Relaxed surfaces of Sc3CoC4 (Immm)

Miller indices refer to the conventional cell with roughly a = 3.4 Å, b = 4.4 Å, c = 12.0 Å. A slab's termination, or an adsorbate's site, needn't be the most stable one. Unless it was free, the lattice is the bulk crystal's, which may come from another functional.

A (001) slab with H added as an adsorbate (C32Co8HSc24, net moment 0.6 μB), relaxed in r2SCAN with the first 32 atoms held:
65
Lattice="4.2612 5.3736 0 -6.7754 5.3736 0 0 0 25.347" pbc="T T F"
Sc 1.065 1.343 6.283
Sc -2.322 4.03 6.283
Sc 3.196 4.03 6.283
Sc -0.192 6.717 6.283
C -1.141 0.906 6.91
C -2.247 1.781 6.91
C -4.529 3.592 6.91
C 0.99 3.592 6.91
C -5.635 4.468 6.91
C -0.116 4.468 6.91
C -2.398 6.279 6.91
C -3.504 7.155 6.91
Co 0 0 8.435
Co -3.388 2.687 8.435
Sc -0.629 2.687 8.447
Co 2.131 2.687 8.435
Sc -4.016 5.374 8.447
Co -1.257 5.374 8.435
Sc 1.502 5.374 8.447
Sc -1.886 8.06 8.447
C -1.128 0.896 9.92
C -4.516 3.583 9.92
C 1.003 3.583 9.92
C -0.129 4.477 9.92
C -2.385 6.27 9.92
C -3.517 7.164 9.92
C 2.002 7.164 9.92
C -1.386 9.851 9.92
Sc 1.065 1.343 10.68
Sc -2.322 4.03 10.68
Sc 3.196 4.03 10.68
Sc -0.192 6.717 10.68
Sc 0.438 4.031 12.168
Sc -2.95 6.719 12.165
Sc 2.567 6.716 12.168
Sc -0.822 9.402 12.165
C 0.505 1.786 12.927
C -1.762 3.588 12.927
C -2.888 4.477 12.922
C 2.63 4.477 12.926
C -5.144 6.271 12.922
C 0.374 6.27 12.926
C -0.762 7.168 12.926
C -3.009 8.953 12.926
Co -0.629 2.687 14.403
Co -4.016 5.374 14.412
Sc -1.251 5.402 14.396
Co 1.502 5.374 14.417
Sc 0.847 8.048 14.396
Sc -4.619 8.073 14.396
Co -1.886 8.06 14.45
Sc -2.521 10.719 14.396
C -2.879 4.47 15.802
C -5.154 6.277 15.802
C 0.534 1.765 15.892
C -1.791 3.609 15.892
C 2.661 4.454 15.967
C 0.343 6.293 15.967
C -0.762 7.168 15.965
C -3.009 8.953 15.965
Sc 0.445 4.041 16.552
Sc 2.559 6.706 16.552
Sc -5.024 4.102 16.701
Sc -3.008 6.645 16.701
H -4.016 5.374 18.066

A (001) slab with H added as an adsorbate (C32Co8HSc24, net moment 0.1 μB), relaxed in r2SCAN with the first 32 atoms held:
65
Lattice="4.2612 5.3736 0 -6.7754 5.3736 0 0 0 25.347" pbc="T T F"
Sc 1.065 1.343 6.283
Sc -2.322 4.03 6.283
Sc 3.196 4.03 6.283
Sc -0.192 6.717 6.283
C -1.141 0.906 6.91
C -2.247 1.781 6.91
C -4.529 3.592 6.91
C 0.99 3.592 6.91
C -5.635 4.468 6.91
C -0.116 4.468 6.91
C -2.398 6.279 6.91
C -3.504 7.155 6.91
Co 0 0 8.435
Co -3.388 2.687 8.435
Sc -0.629 2.687 8.447
Co 2.131 2.687 8.435
Sc -4.016 5.374 8.447
Co -1.257 5.374 8.435
Sc 1.502 5.374 8.447
Sc -1.886 8.06 8.447
C -1.128 0.896 9.92
C -4.516 3.583 9.92
C 1.003 3.583 9.92
C -0.129 4.477 9.92
C -2.385 6.27 9.92
C -3.517 7.164 9.92
C 2.002 7.164 9.92
C -1.386 9.851 9.92
Sc 1.065 1.343 10.68
Sc -2.322 4.03 10.68
Sc 3.196 4.03 10.68
Sc -0.192 6.717 10.68
Sc -5.083 4.034 12.167
Sc 0.44 4.029 12.162
Sc -2.955 6.717 12.167
Sc 2.569 6.714 12.162
C 0.498 1.791 12.925
C -1.756 3.582 12.937
C -2.892 4.481 12.939
C 2.627 4.479 12.93
C -5.144 6.27 12.939
C 0.377 6.267 12.917
C -0.76 7.166 12.918
C -3.015 8.958 12.923
Co -0.633 2.69 14.394
Sc 2.131 2.694 14.409
Co -4.014 5.372 14.439
Sc -1.244 5.376 14.386
Co 1.507 5.369 14.397
Sc 4.254 5.372 14.409
Sc 0.874 8.046 14.385
Co -1.889 8.063 14.388
C 0.451 1.83 15.873
C -1.793 3.611 15.933
C -2.9 4.487 15.894
C 2.635 4.475 15.93
C -5.179 6.296 15.88
C 0.388 6.258 15.9
C -0.729 7.142 15.92
C -3.028 8.967 15.933
Sc -2.862 6.751 16.535
Sc -0.833 9.309 16.535
Sc 0.425 4.041 16.558
Sc 2.553 6.725 16.558
H -4.87 6.05 16.982
